Relaxed structures: Pmc21 InGaN2(010) [wurtzite (10-10)] on C2/c Nb2O5(100)

3 cells of InGaN2(010) on 2 of Nb2O5(100), with [001] along [001]; the film is strained by +1.7% and −2.9% in the plane and +0.6% along its normal. The learned potential PET-MAD placed the film on the substrate, for up to three pairs of terminations. DFT then relaxed up to 6 Å on each side of the interface, with the rest of the substrate held and the rest of the film rigid, and the same atoms of each slab alone.

The interface (24 Ga, 24 In, 48 N, 24 Nb and 60 O atoms), relaxed in r2SCAN+rVV10:
180
Lattice="0 5.5447 0 -9.7361 0 0 0 0 56" pbc="T T F"
O -5.008 2.349 7.549
O -0.14 2.349 7.549
O -9.595 5.122 7.553
O -4.726 5.122 7.553
O -7.405 2.125 8.334
O -2.537 2.125 8.334
Nb -8.659 3.539 8.349
Nb -3.791 3.539 8.349
O -7.199 4.896 8.332
O -2.331 4.896 8.332
Nb -5.954 0.767 8.351
Nb -1.086 0.767 8.351
O -5.383 0.87 10.141
O -0.515 0.87 10.141
O -9.223 3.641 10.142
O -4.355 3.641 10.142
O -7.583 0.005 11.478
O -2.716 0.005 11.478
O -7.022 2.777 11.477
O -2.154 2.777 11.477
Nb -6.051 1.32 11.879
Nb -1.183 1.32 11.879
Nb -8.552 4.093 11.879
Nb -3.684 4.093 11.879
O -9.384 2.2 12.684
O -4.516 2.2 12.684
O -5.22 4.972 12.684
O -0.352 4.972 12.684
O -6.95 1.142 13.776
O -2.082 1.142 13.776
O -7.654 3.915 13.776
O -2.786 3.915 13.776
Nb -8.477 2.033 14.592
Nb -3.609 2.033 14.592
Nb -6.127 4.805 14.592
Nb -1.259 4.805 14.592
O -9.46 0.571 14.974
O -4.592 0.571 14.974
O -5.144 3.344 14.974
O -0.276 3.344 14.974
O -7.788 2.5 16.313
O -2.92 2.5 16.313
O -6.816 5.272 16.313
O -1.948 5.272 16.313
O -5.144 1.657 17.653
O -0.276 1.657 17.653
O -9.46 4.429 17.653
O -4.592 4.429 17.653
Nb -6.127 0.195 18.035
Nb -1.259 0.195 18.035
Nb -8.477 2.967 18.035
Nb -3.609 2.967 18.035
O -7.654 1.086 18.85
O -2.786 1.086 18.85
O -6.95 3.858 18.85
O -2.082 3.858 18.85
O -0.373 0.014 19.942
O -9.405 2.825 19.928
O -5.227 0.003 19.968
O -4.526 2.809 19.956
Nb -8.541 0.905 20.66
Nb -3.67 0.918 20.672
Nb -6.038 3.683 20.869
Nb -1.135 3.712 20.88
O -7.051 2.204 21.136
O -7.606 4.979 21.134
O -2.173 2.262 21.198
O -2.711 5.018 21.172
O -9.366 1.548 22.281
O -4.46 1.413 22.364
O -0.548 4.221 22.613
O -5.584 3.923 22.668
O -7.181 0.243 23.7
Nb -8.692 1.562 24.01
Nb -3.753 1.681 24.049
O -2.653 3.279 24.049
O -2.246 0.527 24.395
Nb -6.165 4.537 24.517
Nb -1.237 4.468 24.494
O -9.34 0.073 24.817
O -4.757 0.102 24.798
O -7.339 2.677 24.783
O -0.319 2.598 24.931
O -4.823 2.671 25.211
N -7.108 4.631 26.47
N -0.92 4.499 26.593
Ga -0.782 2.621 26.818
Ga -7.25 2.735 26.769
Ga -4.126 2.762 27.023
N -4.038 4.551 27.155
In -8.881 5.367 27.458
N -8.867 2.003 27.583
N -2.411 1.998 27.61
N -5.767 2.045 27.767
In -2.375 5.43 27.809
In -5.69 5.476 27.838
In -8.894 2.645 29.705
In -2.409 2.675 29.742
N -8.893 4.834 29.66
In -5.681 2.697 29.821
N -5.692 4.841 29.895
N -2.37 4.824 29.878
Ga -7.318 5.421 30.734
Ga -4.028 5.418 30.744
Ga -0.747 5.413 30.724
N -4.026 1.83 30.836
N -0.774 1.828 30.824
N -7.316 1.824 30.859
N -7.279 4.598 32.497
N -4.034 4.598 32.497
N -0.789 4.598 32.497
Ga -7.279 2.644 32.607
Ga -4.034 2.644 32.607
Ga -0.788 2.644 32.607
N -8.902 2.051 33.547
N -5.657 2.051 33.547
N -2.411 2.051 33.547
In -8.902 5.42 33.603
In -5.657 5.42 33.603
In -2.411 5.42 33.603
In -8.902 2.647 35.621
In -5.657 2.647 35.621
In -2.411 2.647 35.621
N -8.902 4.823 35.678
N -5.657 4.823 35.678
N -2.412 4.823 35.678
Ga -7.279 5.417 36.618
Ga -4.034 5.417 36.618
Ga -0.789 5.417 36.618
N -7.279 1.826 36.727
N -4.034 1.826 36.727
N -0.789 1.826 36.727
N -7.279 4.598 38.382
N -4.034 4.598 38.382
N -0.789 4.598 38.382
Ga -7.279 2.644 38.492
Ga -4.034 2.644 38.492
Ga -0.788 2.644 38.492
N -8.902 2.051 39.431
N -5.657 2.051 39.431
N -2.411 2.051 39.431
In -8.902 5.42 39.488
In -5.657 5.42 39.488
In -2.411 5.42 39.488
In -8.902 2.647 41.506
In -5.657 2.647 41.506
In -2.411 2.647 41.506
N -8.902 4.823 41.563
N -5.657 4.823 41.563
N -2.412 4.823 41.563
Ga -7.279 5.417 42.502
Ga -4.034 5.417 42.502
Ga -0.789 5.417 42.502
N -7.279 1.826 42.612
N -4.034 1.826 42.612
N -0.789 1.826 42.612
N -7.282 4.593 44.266
N -4.036 4.593 44.266
N -0.791 4.593 44.266
Ga -7.28 2.635 44.388
Ga -4.035 2.635 44.388
Ga -0.789 2.635 44.388
N -8.903 2.07 45.321
N -5.658 2.07 45.321
N -2.413 2.07 45.321
In -8.905 5.452 45.321
In -5.659 5.452 45.321
In -2.414 5.452 45.321
In -8.902 2.63 47.473
In -5.656 2.63 47.473
In -2.411 2.63 47.473
N -8.905 4.784 47.46
N -5.66 4.784 47.46
N -2.414 4.784 47.46
Ga -7.282 0.053 48.066
Ga -4.037 0.053 48.066
Ga -0.791 0.053 48.066
N -7.28 1.812 48.452
N -4.035 1.812 48.452
N -0.789 1.812 48.452

The strained slab of Pmc21 InGaN2(010) [wurtzite (10-10)] alone (24 Ga, 24 In and 48 N atoms), relaxed in r2SCAN+rVV10:
96
Lattice="0 5.5447 0 -9.7361 0 0 0 0 35.84" pbc="T T F"
N -7.283 4.616 7.012
N -4.038 4.616 7.012
N -0.792 4.616 7.012
Ga -7.284 2.862 7.416
Ga -4.038 2.862 7.416
Ga -0.793 2.862 7.416
N -8.906 2.041 8.021
N -5.661 2.041 8.021
N -2.416 2.041 8.021
In -8.906 5.438 7.995
In -5.661 5.438 7.995
In -2.415 5.438 7.995
In -8.907 2.703 10.154
In -5.662 2.703 10.154
In -2.416 2.703 10.154
N -8.907 4.862 10.156
N -5.661 4.862 10.156
N -2.416 4.862 10.156
Ga -7.284 5.432 11.083
Ga -4.039 5.432 11.083
Ga -0.793 5.432 11.083
N -7.284 1.846 11.211
N -4.039 1.846 11.211
N -0.793 1.846 11.211
N -7.284 4.626 12.861
N -4.039 4.626 12.861
N -0.794 4.626 12.861
Ga -7.284 2.672 12.971
Ga -4.039 2.672 12.971
Ga -0.793 2.672 12.971
N -8.907 2.079 13.911
N -5.662 2.079 13.911
N -2.417 2.079 13.911
In -8.907 5.447 13.967
In -5.662 5.447 13.967
In -2.416 5.447 13.967
In -8.907 2.675 15.986
In -5.662 2.675 15.986
In -2.416 2.675 15.986
N -8.907 4.851 16.043
N -5.662 4.851 16.043
N -2.417 4.851 16.043
Ga -7.284 5.445 16.982
Ga -4.039 5.445 16.982
Ga -0.794 5.445 16.982
N -7.284 1.854 17.092
N -4.039 1.854 17.092
N -0.794 1.854 17.092
N -7.284 4.626 18.746
N -4.039 4.626 18.746
N -0.794 4.626 18.746
Ga -7.284 2.672 18.856
Ga -4.039 2.672 18.856
Ga -0.793 2.672 18.856
N -8.907 2.079 19.796
N -5.662 2.079 19.796
N -2.417 2.079 19.796
In -8.907 5.447 19.852
In -5.662 5.447 19.852
In -2.416 5.447 19.852
In -8.907 2.675 21.871
In -5.662 2.675 21.871
In -2.416 2.675 21.871
N -8.907 4.851 21.927
N -5.662 4.851 21.927
N -2.417 4.851 21.927
Ga -7.284 5.445 22.867
Ga -4.039 5.445 22.867
Ga -0.794 5.445 22.867
N -7.284 1.854 22.977
N -4.039 1.854 22.977
N -0.794 1.854 22.977
N -7.287 4.621 24.631
N -4.041 4.621 24.631
N -0.796 4.621 24.631
Ga -7.285 2.663 24.753
Ga -4.04 2.663 24.753
Ga -0.794 2.663 24.753
N -8.908 2.098 25.686
N -5.663 2.098 25.686
N -2.418 2.098 25.686
In -8.91 5.48 25.685
In -5.665 5.48 25.685
In -2.419 5.48 25.685
In -8.907 2.658 27.838
In -5.661 2.658 27.838
In -2.416 2.658 27.838
N -8.91 4.812 27.825
N -5.665 4.812 27.825
N -2.419 4.812 27.825
Ga -7.287 0.081 28.43
Ga -4.042 0.081 28.43
Ga -0.796 0.081 28.43
N -7.285 1.839 28.816
N -4.04 1.839 28.816
N -0.794 1.839 28.816

The strained slab of Pmc21 InGaN2(010) [wurtzite (10-10)] alone (24 Ga, 24 In and 48 N atoms), relaxed in r2SCAN+rVV10:
96
Lattice="0 5.5447 0 -9.7361 0 0 0 0 34.56" pbc="T T F"
N -8.714 4.13 6.567
N -5.468 4.13 6.567
N -2.223 4.13 6.567
In -8.714 0.62 6.771
In -5.468 0.62 6.771
In -2.223 0.62 6.771
Ga -7.091 3.59 7.425
Ga -3.846 3.59 7.425
Ga -0.6 3.59 7.425
N -7.091 1.641 7.636
N -3.846 1.641 7.636
N -0.601 1.641 7.636
N -7.091 4.416 9.274
N -3.846 4.416 9.274
N -0.601 4.416 9.274
Ga -7.091 0.81 9.443
Ga -3.846 0.81 9.443
Ga -0.601 0.81 9.443
N -8.714 1.428 10.335
N -5.468 1.428 10.335
N -2.223 1.428 10.335
In -8.714 3.608 10.371
In -5.468 3.608 10.371
In -2.223 3.608 10.371
In -8.714 0.821 12.405
In -5.468 0.821 12.405
In -2.223 0.821 12.405
N -8.714 4.19 12.461
N -5.469 4.19 12.461
N -2.223 4.19 12.461
Ga -7.091 3.596 13.4
Ga -3.846 3.596 13.4
Ga -0.6 3.596 13.4
N -7.091 1.642 13.51
N -3.846 1.642 13.51
N -0.6 1.642 13.51
N -7.091 4.415 15.165
N -3.846 4.415 15.165
N -0.6 4.415 15.165
Ga -7.091 0.824 15.275
Ga -3.845 0.824 15.275
Ga -0.6 0.824 15.275
N -8.714 1.417 16.214
N -5.468 1.417 16.214
N -2.223 1.417 16.214
In -8.714 3.593 16.271
In -5.468 3.593 16.271
In -2.223 3.593 16.271
In -8.714 0.821 18.289
In -5.468 0.821 18.289
In -2.223 0.821 18.289
N -8.714 4.19 18.346
N -5.469 4.19 18.346
N -2.223 4.19 18.346
Ga -7.091 3.596 19.285
Ga -3.846 3.596 19.285
Ga -0.6 3.596 19.285
N -7.091 1.642 19.395
N -3.846 1.642 19.395
N -0.6 1.642 19.395
N -7.091 4.415 21.05
N -3.846 4.415 21.05
N -0.6 4.415 21.05
Ga -7.091 0.824 21.16
Ga -3.845 0.824 21.16
Ga -0.6 0.824 21.16
N -8.714 1.417 22.099
N -5.468 1.417 22.099
N -2.223 1.417 22.099
In -8.714 3.593 22.156
In -5.468 3.593 22.156
In -2.223 3.593 22.156
In -8.713 0.839 24.189
In -5.468 0.839 24.189
In -2.223 0.839 24.189
N -8.714 4.203 24.221
N -5.468 4.203 24.221
N -2.223 4.203 24.221
Ga -7.091 3.583 25.102
Ga -3.846 3.583 25.102
Ga -0.6 3.583 25.102
N -7.091 1.646 25.294
N -3.846 1.646 25.294
N -0.6 1.646 25.294
N -7.092 4.406 26.916
N -3.847 4.406 26.916
N -0.601 4.406 26.916
Ga -7.089 0.806 27.139
Ga -3.844 0.806 27.139
Ga -0.599 0.806 27.139
In -8.714 3.363 27.747
In -5.469 3.363 27.747
In -2.223 3.363 27.747
N -8.713 1.344 28.008
N -5.467 1.344 28.008
N -2.222 1.344 28.008
